Relaxed point defects in WSi2 (C2/m)

Each is one defect in a periodic cell, named by the atoms that it adds and removes. Nearby atoms may have rearranged, and its site needn't be the most stable one. Unless it was free, the lattice is the bulk crystal's, which may come from another functional.

Ge in place of one Si atom (GeSi69W35), relaxed in PBEsol:
105
Lattice="11.3377 0 -3.908 20.3702 0 3.9612 18.1592 -11.2571 -11.7507" pbc="T T T"
Si 26.097 -8.994 -12.387
Si 23.808 -8.995 -11.092
Si 28.335 -8.995 -11.085
Si 32.871 -8.996 -11.074
W 17.011 -8.971 -9.794
W 21.549 -8.989 -9.782
W 26.078 -8.989 -9.773
W 30.609 -8.989 -9.767
W 35.14 -8.987 -9.759
W 39.669 -8.989 -9.753
Si 18.167 -6.736 -9.141
Si 22.698 -6.739 -9.133
Si 27.226 -6.741 -9.125
Si 19.302 -8.97 -8.465
Si 23.821 -8.995 -8.464
Si 28.351 -8.994 -8.457
Si 32.881 -8.994 -8.448
Si 37.41 -8.994 -8.443
Si 41.94 -8.994 -8.434
W 15.878 -6.744 -7.826
W 20.413 -6.74 -7.818
W 24.94 -6.745 -7.812
W 29.47 -6.745 -7.806
W 33.998 -6.743 -7.798
W 18.144 -4.514 -7.824
W 22.677 -4.513 -7.818
Si 26.059 -8.995 -7.161
Si 30.589 -8.995 -7.152
Si 35.117 -8.992 -7.147
Si 39.647 -8.995 -7.14
Si 13.594 -6.74 -6.515
Si 18.122 -6.741 -6.507
Si 22.655 -6.739 -6.5
Si 27.184 -6.74 -6.493
Si 31.712 -6.74 -6.485
Si 36.238 -6.74 -6.476
Si 40.774 -6.74 -6.471
Si 15.858 -4.517 -6.511
Si 20.384 -4.517 -6.503
Si 24.92 -4.517 -6.497
Si 29.448 -4.517 -6.489
W 17.005 -2.268 -5.862
W 32.859 -8.99 -5.836
Si 20.418 -6.739 -5.208
Si 24.949 -6.741 -5.203
Si 29.477 -6.741 -5.195
Si 34.006 -6.74 -5.187
Si 9.095 -4.516 -5.23
Si 13.623 -4.516 -5.221
Si 18.152 -4.518 -5.213
Si 22.683 -4.521 -5.207
Si 27.214 -4.518 -5.198
Si 31.742 -4.516 -5.191
Si 36.272 -4.518 -5.182
Si 10.218 -2.263 -4.561
Si 14.748 -2.263 -4.553
Si 19.275 -2.263 -4.544
Si 23.818 -2.287 -4.531
W 27.193 -6.744 -3.883
W 31.721 -6.745 -3.874
W 15.867 -4.512 -3.901
W 20.395 -4.513 -3.892
W 24.929 -4.517 -3.884
W 29.457 -4.512 -3.878
W 33.986 -4.512 -3.871
Si 7.926 -2.265 -3.265
Si 12.455 -2.262 -3.258
Si 16.987 -2.262 -3.249
Si 21.514 -2.262 -3.242
Si 26.05 -2.262 -3.231
Si 30.575 -2.262 -3.226
Si 22.639 -4.516 -2.572
Si 27.171 -4.518 -2.565
Si 31.7 -4.517 -2.558
Si 9.07 0 -2.603
Si 13.636 0 -2.601
Si 18.14 0 -2.579
W 10.19 -2.286 -1.952
W 14.728 -2.268 -1.939
W 19.257 -2.268 -1.931
W 23.787 -2.268 -1.924
W 28.318 -2.27 -1.916
W 32.848 -2.268 -1.91
Si 6.783 0 -1.306
Ge 11.327 0 -1.29
Si 15.846 0 -1.287
Si 20.37 0 -1.281
Si 17 -2.262 -0.621
Si 21.529 -2.263 -0.614
Si 26.059 -2.263 -0.605
W 4.531 0 0.008
W 9.043 0 0.024
W 13.612 0 0.037
W 18.119 0 0.028
W 22.649 0 0.041
W 27.178 0 0.047
Si 23.768 -2.262 0.69
Si 15.867 0 1.346
Si 20.392 0 1.35
Si 11.333 0 1.366
Si 24.924 0 1.36
Si 13.57 0 2.633
Si 18.096 0 2.636
Si 22.625 0 2.644
W 20.37 0 3.942
